Relaxed crystal structures

MoTeS (Pnnm), relaxed in r2SCAN+rVV10:
{"group": "Pnnm", "cell": {"a": 13.592, "b": 5.732, "c": 3.347}, "sites": [["Mo", "4g", 0.2499, 0.3935, 0], ["Te", "4g", 0.3927, 0.7278, 0], ["S", "4g", 0.1443, 0.7265, 0]]}

WTeS (Pnnm), relaxed in r2SCAN+rVV10:
{"group": "Pnnm", "cell": {"a": 13.659, "b": 5.721, "c": 3.347}, "sites": [["W", "4g", 0.2499, 0.3915, 0], ["Te", "4g", 0.3923, 0.7263, 0], ["S", "4g", 0.1443, 0.7245, 0]]}

W3Te2S4 (C2/c), relaxed in r2SCAN+rVV10:
{"group": "C2/c", "cell": {"a": 9.804, "b": 5.666, "c": 13.626, "beta": 93.84}, "sites": [["W", "4e", 0, 0.309, 0.25], ["W", "8f", 0.3366, 0.2993, 0.2495], ["Te", "8f", 0.3472, 0.6348, 0.3935], ["S", "8f", 0.323, 0.6369, 0.1424], ["S", "8f", 0.0099, 0.6353, 0.3634]]}

WTeS (Cm), relaxed in r2SCAN+rVV10:
{"group": "Cm", "cell": {"a": 5.773, "b": 9.976, "c": 7.099, "beta": 101}, "sites": [["W", "2a", 0.3333, 0, 0.5], ["W", "4b", 0.3348, 0.3335, 0.5008], ["Te", "2a", 0.0651, 0, 0.7803], ["S", "4b", 0.0504, 0.3336, 0.7091], ["S", "2a", 0.9519, 0, 0.2945], ["Te", "4b", 0.9368, 0.3327, 0.2238]]}

W3Te3Se2S (Pnnm), relaxed in r2SCAN+rVV10:
{"group": "Pnnm", "cell": {"a": 13.847, "b": 5.836, "c": 10.177}, "sites": [["W", "4g", 0.2516, 0.3735, 0], ["W", "8h", 0.2494, 0.3634, 0.3368], ["Te", "4g", 0.3906, 0.7025, 0], ["Te", "8h", 0.3854, 0.7014, 0.3354], ["S", "4g", 0.146, 0.6987, 0], ["Se", "8h", 0.1345, 0.6994, 0.3316]]}

W2Te2SeS (P21/c), relaxed in r2SCAN+rVV10:
{"group": "P2_1/c", "cell": {"a": 6.762, "b": 5.807, "c": 14.22, "beta": 103.6}, "sites": [["W", "4e", 0.3795, 0.3757, 0.2501], ["W", "4e", 0.8703, 0.3688, 0.25], ["Te", "4e", 0.4459, 0.7072, 0.3901], ["Te", "4e", 0.941, 0.7073, 0.3864], ["S", "4e", 0.3241, 0.7047, 0.1453], ["Se", "4e", 0.8173, 0.7049, 0.1347]]}

W2Te2SeS (P-1), relaxed in r2SCAN+rVV10:
{"group": "P-1", "cell": {"a": 5.904, "b": 6.712, "c": 7.366, "alpha": 103.05, "beta": 105.77, "gamma": 90.05}, "sites": [["W", "2i", 0.2024, 0.88, 0.0091], ["W", "2i", 0.1967, 0.375, 0.0122], ["Te", "2i", 0.1824, 0.1981, 0.3064], ["Te", "2i", 0.1852, 0.7028, 0.3039], ["S", "2i", 0.6414, 0.9165, 0.1748], ["Se", "2i", 0.6468, 0.4256, 0.1971]]}

W2Te2SeS (P-1), relaxed in r2SCAN+rVV10:
{"group": "P-1", "cell": {"a": 6.236, "b": 6.581, "c": 7.051, "alpha": 103.42, "beta": 97.81, "gamma": 90.02}, "sites": [["W", "2i", 0.1772, 0.8817, 0.0151], ["W", "2i", 0.1784, 0.3751, 0.0132], ["S", "2i", 0.1174, 0.1886, 0.2532], ["Se", "2i", 0.1223, 0.6928, 0.2763], ["Te", "2i", 0.6023, 0.9351, 0.2316], ["Te", "2i", 0.6013, 0.4298, 0.2285]]}

W2Te2SeS (P21), relaxed in r2SCAN+rVV10:
{"group": "P2_1", "cell": {"a": 6.229, "b": 13.521, "c": 6.614, "beta": 90.01}, "sites": [["W", "2a", 0.0152, 0.0075, 0.1278], ["W", "2a", 0.0166, 0.0066, 0.6224], ["W", "2a", 0.6645, 0.9921, 0.3723], ["W", "2a", 0.6634, 0.9933, 0.878], ["S", "2a", 0.9181, 0.1267, 0.3759], ["S", "2a", 0.7608, 0.873, 0.1242], ["Se", "2a", 0.921, 0.1386, 0.8744], ["Se", "2a", 0.7598, 0.8613, 0.626], ["Te", "2a", 0.4074, 0.1153, 0.1268], ["Te", "2a", 0.4072, 0.1137, 0.6234], ["Te", "2a", 0.2718, 0.8843, 0.3733], ["Te", "2a", 0.2722, 0.8858, 0.8769]]}
